Relaxed structures: P-3m1 MgBr2(0001) on R-3c IrF3(0001)

7 cells of MgBr2(0001) on 4 of IrF3(0001), with [41-50] along [2-1-10]; the film is strained by −3.4% and −3.4% in the plane and +2.7% along its normal. The learned potential PET-MAD placed the film on the substrate, for up to three pairs of terminations. DFT then relaxed up to 6 Å on each side of the interface, with the rest of the substrate held and the rest of the film rigid, and the same atoms of each slab alone.

The interface (42 Br, 96 F, 32 Ir and 21 Mg atoms), relaxed in r2SCAN+rVV10:
191
Lattice="4.8882 8.4665 0 -9.7763 0 0 0 0 50.4" pbc="T T F"
F -8.791 0.244 7.538
F -3.903 0.244 7.538
F -7.937 3.008 7.667
F -3.049 3.008 7.667
Ir -4.763 2.086 7.795
Ir 0.125 2.086 7.795
F -6.418 0.984 7.906
F -1.53 0.984 7.906
F -5.605 3.898 7.986
F -0.717 3.898 7.986
F -3.096 5.57 7.986
F 1.792 5.57 7.986
F -0.995 6.98 8.171
F 3.893 6.98 8.171
Ir -7.262 4.221 9.092
Ir -2.374 4.221 9.092
Ir -0.247 8.421 9.096
Ir 4.642 8.421 9.096
F -4.053 4.272 10.215
F 0.835 4.272 10.215
F -4.108 7.122 10.234
F 0.78 7.122 10.234
F -6.492 2.744 10.287
F -1.604 2.744 10.287
F -4.155 1.344 10.402
F 0.733 1.344 10.402
F -1.68 5.597 10.373
F 3.208 5.597 10.373
F -1.677 8.319 10.458
F 3.212 8.319 10.458
Ir -4.879 5.655 11.443
Ir 0.009 5.655 11.443
Ir -7.351 1.391 11.49
Ir -2.462 1.391 11.49
F -8.197 0 12.621
F -3.309 0 12.621
F -5.678 1.367 12.621
F -0.789 1.367 12.621
F -3.234 2.866 12.621
F 1.655 2.866 12.621
F -5.753 4.233 12.621
F -0.865 4.233 12.621
F -3.234 5.601 12.621
F 1.655 5.601 12.621
F -0.789 7.099 12.621
F 4.099 7.099 12.621
Ir -4.888 2.822 13.755
Ir 0 2.822 13.755
Ir -2.444 7.056 13.755
Ir 2.444 7.056 13.755
F -6.543 0.044 14.889
F -1.655 0.044 14.889
F -8.911 1.411 14.889
F -4.023 1.411 14.889
F -6.543 2.778 14.889
F -1.655 2.778 14.889
F -4.099 4.277 14.889
F 0.79 4.277 14.889
F -6.467 5.644 14.889
F -1.579 5.644 14.889
F -4.099 7.012 14.889
F 0.79 7.012 14.889
Ir -4.888 0 16.022
Ir 0 0 16.022
Ir -2.444 4.233 16.022
Ir 2.444 4.233 16.022
F -5.678 1.455 17.156
F -0.789 1.455 17.156
F -3.309 2.822 17.156
F 1.579 2.822 17.156
F -5.678 4.19 17.156
F -0.789 4.19 17.156
F -3.234 5.688 17.156
F 1.655 5.688 17.156
F -0.865 7.056 17.156
F 4.023 7.056 17.156
F -3.234 8.423 17.156
F 1.655 8.423 17.156
Ir -7.332 1.411 18.29
Ir -2.444 1.411 18.29
Ir -4.888 5.644 18.29
Ir 0 5.644 18.29
F -4.084 1.373 19.438
F -6.51 2.872 19.386
F -1.623 2.85 19.408
F 0.889 4.247 19.406
F -3.962 4.287 19.419
F 3.221 5.597 19.406
F -1.671 5.688 19.416
F -1.641 8.43 19.434
F 3.262 8.425 19.423
F -8.948 1.339 19.473
F -4.099 7.073 19.461
F 0.783 7.065 19.471
Ir 0.031 2.836 20.537
Ir -4.845 2.874 20.515
Ir 2.449 7.019 20.597
Ir -2.481 7.063 20.666
F -8.005 2.945 21.547
F -0.81 4.416 21.461
F -0.799 1.345 21.626
F -5.749 1.436 21.57
F -3.141 2.924 21.57
F -5.621 4.407 21.579
F -5.672 7.062 21.727
F 1.63 5.588 21.813
F 1.695 8.445 21.753
F -3.244 5.714 21.949
F -0.878 7.057 21.872
F -3.342 8.429 21.869
Ir -4.863 0.099 22.834
Ir -2.204 4.248 22.862
Ir -7.108 4.277 22.884
Ir 4.787 8.434 23.03
F -3.909 1.648 23.588
F -1.184 2.743 23.649
F -6.421 5.674 23.927
F -6.483 0.426 23.986
F -5.805 3.272 24.053
F -1.238 5.375 24.072
Ir -7.45 2.156 24.224
F 0.793 7.399 24.15
F -4.278 7.141 24.258
F -1.64 0.133 24.407
F 0.644 1.211 24.372
F 1.324 3.949 24.355
F -3.257 3.808 24.609
Ir -2.463 1.942 24.931
Br -4.117 1.257 26.697
Br -0.788 2.489 26.767
Br -0.011 6.115 26.915
Br -7.65 0.134 26.964
Br 3.528 7.266 26.962
Br -6.968 3.778 27.083
Br -3.534 4.998 27.07
Mg -0.023 0.431 28.423
Mg 1.437 7.694 28.381
Mg -2.828 2.964 28.467
Mg 0.726 4.274 28.545
Mg -2.071 6.562 28.483
Mg -6.411 1.763 28.56
Mg -5.566 5.38 28.629
Br -2.125 0.923 29.935
Br -8.519 2.145 30.005
Br -1.398 4.531 30.044
Br -0.644 8.218 29.955
Br -4.893 3.275 30.076
Br 2.092 5.805 30.142
Br -4.149 7.014 30.114
Br -7.692 0.125 33.345
Br -4.201 1.334 33.345
Br -0.709 2.544 33.345
Br -6.994 3.753 33.345
Br -3.503 4.963 33.345
Br -0.011 6.172 33.345
Br 3.481 7.382 33.345
Mg -0.012 0.528 34.888
Mg -6.296 1.738 34.888
Mg -2.805 2.947 34.888
Mg 0.687 4.157 34.888
Mg -5.598 5.367 34.888
Mg -2.107 6.576 34.888
Mg 1.385 7.785 34.888
Br -2.106 0.931 36.43
Br -8.391 2.141 36.43
Br -4.899 3.35 36.43
Br -1.408 4.56 36.43
Br 2.084 5.769 36.43
Br -4.201 6.979 36.43
Br -0.709 8.188 36.43
Br -7.687 0.122 39.739
Br -4.195 1.331 39.739
Br -0.704 2.541 39.739
Br -6.989 3.75 39.739
Br -3.497 4.96 39.739
Br -0.006 6.169 39.739
Br 3.486 7.379 39.739
Mg -0.007 0.523 41.281
Mg -6.292 1.733 41.281
Mg -2.8 2.942 41.281
Mg 0.691 4.152 41.281
Mg -5.594 5.361 41.281
Mg -2.102 6.571 41.281
Mg 1.389 7.78 41.281
Br -2.101 0.928 42.832
Br -8.385 2.138 42.832
Br -4.894 3.347 42.832
Br -1.402 4.557 42.832
Br 2.089 5.766 42.832
Br -4.196 6.976 42.832
Br -0.704 8.185 42.832

The strained slab of P-3m1 MgBr2(0001) alone (42 Br and 21 Mg atoms), relaxed in r2SCAN+rVV10:
63
Lattice="4.8882 8.4665 0 -9.7763 0 0 0 0 30.24" pbc="T T F"
Br -7.702 0.113 7.181
Br -4.211 1.322 7.181
Br -0.719 2.531 7.181
Br -7.004 3.741 7.181
Br -3.513 4.95 7.181
Br -0.021 6.16 7.181
Br 3.471 7.37 7.181
Mg -0.022 0.518 8.73
Mg -6.307 1.728 8.73
Mg -2.815 2.937 8.73
Mg 0.677 4.147 8.73
Mg -5.608 5.356 8.73
Mg -2.117 6.566 8.73
Mg 1.375 7.775 8.73
Br -2.115 0.919 10.271
Br -8.4 2.129 10.271
Br -4.908 3.338 10.271
Br -1.417 4.548 10.271
Br 2.075 5.757 10.271
Br -4.21 6.967 10.271
Br -0.719 8.176 10.271
Br -7.703 0.116 13.572
Br -4.211 1.325 13.572
Br -0.72 2.535 13.572
Br -7.005 3.744 13.572
Br -3.513 4.954 13.572
Br -0.021 6.163 13.572
Br 3.47 7.373 13.572
Mg -0.022 0.52 15.115
Mg -6.307 1.729 15.115
Mg -2.815 2.939 15.115
Mg 0.676 4.148 15.115
Mg -5.609 5.358 15.115
Mg -2.117 6.567 15.115
Mg 1.375 7.777 15.115
Br -2.116 0.923 16.657
Br -8.401 2.132 16.657
Br -4.91 3.342 16.657
Br -1.418 4.551 16.657
Br 2.073 5.761 16.657
Br -4.211 6.97 16.657
Br -0.72 8.18 16.657
Br -7.697 0.113 19.966
Br -4.206 1.323 19.966
Br -0.714 2.532 19.966
Br -6.999 3.742 19.966
Br -3.508 4.951 19.966
Br -0.016 6.161 19.966
Br 3.476 7.37 19.966
Mg -0.018 0.515 21.509
Mg -6.302 1.724 21.509
Mg -2.811 2.934 21.509
Mg 0.681 4.143 21.509
Mg -5.604 5.353 21.509
Mg -2.113 6.562 21.509
Mg 1.379 7.772 21.509
Br -2.111 0.919 23.059
Br -8.396 2.129 23.059
Br -4.904 3.338 23.059
Br -1.413 4.548 23.059
Br 2.079 5.757 23.059
Br -4.206 6.967 23.059
Br -0.714 8.176 23.059

The interface (42 Br, 96 F, 32 Ir and 21 Mg atoms), relaxed in r2SCAN+rVV10:
191
Lattice="4.8882 8.4665 0 -9.7763 0 0 0 0 48" pbc="T T F"
F -5.89 3.085 6.51
F -1.002 3.085 6.51
F -1.847 5.854 6.588
F 3.041 5.854 6.588
Ir -5.022 4.928 6.748
Ir -0.134 4.928 6.748
F -3.371 3.816 6.873
F 1.517 3.816 6.873
F -4.17 6.734 6.929
F 0.719 6.734 6.929
F -1.794 8.405 6.926
F 3.094 8.405 6.926
F -8.799 1.347 7.112
F -3.911 1.347 7.112
Ir -2.508 7.048 8.033
Ir 2.38 7.048 8.033
Ir -4.644 2.783 8.056
Ir 0.244 2.783 8.056
F -5.668 1.48 9.186
F -0.78 1.48 9.186
F -3.28 5.569 9.238
F 1.609 5.569 9.238
F -0.826 7.103 9.161
F 4.062 7.103 9.161
F -3.203 8.415 9.322
F 1.685 8.415 9.322
F -8.084 2.677 9.401
F -3.195 2.677 9.401
F -5.617 4.165 9.361
F -0.728 4.165 9.361
Ir -4.891 0.01 10.392
Ir -0.003 0.01 10.392
Ir -7.311 4.212 10.437
Ir -2.423 4.212 10.437
F -4.099 1.455 11.567
F 0.79 1.455 11.567
F -6.467 2.822 11.567
F -1.579 2.822 11.567
F -4.099 4.19 11.567
F 0.79 4.19 11.567
F -1.655 5.688 11.567
F 3.234 5.688 11.567
F -4.023 7.056 11.567
F 0.865 7.056 11.567
F -1.655 8.423 11.567
F 3.234 8.423 11.567
Ir -7.332 1.411 12.7
Ir -2.444 1.411 12.7
Ir -4.888 5.644 12.7
Ir 0 5.644 12.7
F -8.197 0 13.834
F -3.309 0 13.834
F -5.678 1.367 13.834
F -0.789 1.367 13.834
F -3.234 2.866 13.834
F 1.655 2.866 13.834
F -5.753 4.233 13.834
F -0.865 4.233 13.834
F -3.234 5.601 13.834
F 1.655 5.601 13.834
F -0.789 7.099 13.834
F 4.099 7.099 13.834
Ir -4.888 2.822 14.968
Ir 0 2.822 14.968
Ir -2.444 7.056 14.968
Ir 2.444 7.056 14.968
F -6.543 0.044 16.101
F -1.655 0.044 16.101
F -8.911 1.411 16.101
F -4.023 1.411 16.101
F -6.543 2.778 16.101
F -1.655 2.778 16.101
F -4.099 4.277 16.101
F 0.79 4.277 16.101
F -6.467 5.644 16.101
F -1.579 5.644 16.101
F -4.099 7.012 16.101
F 0.79 7.012 16.101
Ir -4.888 0 17.235
Ir 0 0 17.235
Ir -2.444 4.233 17.235
Ir 2.444 4.233 17.235
F -3.248 5.7 18.342
F -5.681 1.444 18.383
F -0.809 1.433 18.384
F -3.285 2.805 18.371
F 1.573 2.818 18.362
F -5.685 4.197 18.385
F -0.8 4.209 18.387
F 1.669 5.678 18.386
F -0.856 7.061 18.376
F 4.012 7.076 18.378
F -3.23 8.43 18.357
F 1.65 8.427 18.378
Ir -7.343 1.411 19.513
Ir -2.456 1.399 19.544
Ir -4.884 5.664 19.504
Ir 0.013 5.659 19.519
F 0.755 1.422 20.62
F -6.549 2.845 20.644
F -4.025 4.246 20.603
F -1.64 5.668 20.634
F -4.069 7.143 20.581
F 0.877 7.07 20.64
F -6.441 0.044 20.664
F -4.102 1.411 20.668
F -1.697 2.864 20.685
F 0.85 4.249 20.653
F -6.477 5.591 20.706
F 3.237 8.442 20.723
Ir -4.91 2.848 21.794
Ir -0.051 2.848 21.813
Ir -2.439 7.123 21.793
Ir 2.473 7.013 21.899
F -3.419 5.758 22.842
F -8.178 2.737 22.918
F -5.762 4.228 22.912
F -0.801 4.24 22.901
F -0.906 7.057 22.913
F -3.232 8.407 22.942
F -5.634 1.529 22.971
F -0.826 1.571 22.985
F -3.336 3.007 23.003
F 1.654 8.35 22.966
F 1.683 5.583 23.083
F 3.96 7.018 23.079
Ir -7.313 4.016 24.187
Ir -2.951 4.505 24.308
Br -6.562 1.857 25.538
Br -2.176 6.547 25.493
Br -0.2 0.396 25.646
Br 0.43 4.069 25.635
Br -2.777 2.52 25.663
Br -5.976 5.459 25.656
Br 1.105 7.744 25.692
Mg -3.68 4.808 26.886
Mg -7.997 0.021 27.126
Mg -4.466 1.258 27.192
Mg -0.202 6.145 27.191
Mg 3.165 7.421 27.246
Mg -0.829 2.321 27.302
Mg -7.24 3.721 27.295
Br -1.63 4.473 28.593
Br -4.43 6.792 28.61
Br -5.066 3.316 28.652
Br -1.029 8.152 28.681
Br -8.563 2.035 28.813
Br 1.82 5.711 28.814
Br -2.368 0.863 28.855
Br -0.247 0.453 32.031
Br -6.532 1.662 32.031
Br -3.04 2.872 32.031
Br 0.451 4.081 32.031
Br -5.833 5.291 32.031
Br -2.342 6.5 32.031
Br 1.15 7.71 32.031
Mg -7.928 0.05 33.574
Mg -4.437 1.26 33.574
Mg -0.945 2.469 33.574
Mg -7.23 3.679 33.574
Mg -3.738 4.888 33.574
Mg -0.247 6.098 33.574
Mg 3.245 7.307 33.574
Br -2.342 0.856 35.116
Br 1.15 2.065 35.116
Br -5.135 3.275 35.116
Br -1.643 4.484 35.116
Br 1.848 5.694 35.116
Br -4.437 6.904 35.116
Br -0.945 8.113 35.116
Br -0.247 0.446 38.425
Br -6.532 1.656 38.425
Br -3.04 2.865 38.425
Br 0.452 4.075 38.425
Br -5.833 5.285 38.425
Br -2.342 6.494 38.425
Br 1.15 7.704 38.425
Mg -7.93 0.044 39.968
Mg -4.439 1.253 39.968
Mg -0.947 2.463 39.968
Mg -7.232 3.672 39.968
Mg -3.741 4.882 39.968
Mg -0.249 6.091 39.968
Mg 3.243 7.301 39.968
Br -2.342 0.85 41.518
Br 1.15 2.059 41.518
Br -5.135 3.269 41.518
Br -1.644 4.478 41.518
Br 1.848 5.688 41.518
Br -4.437 6.897 41.518
Br -0.945 8.107 41.518
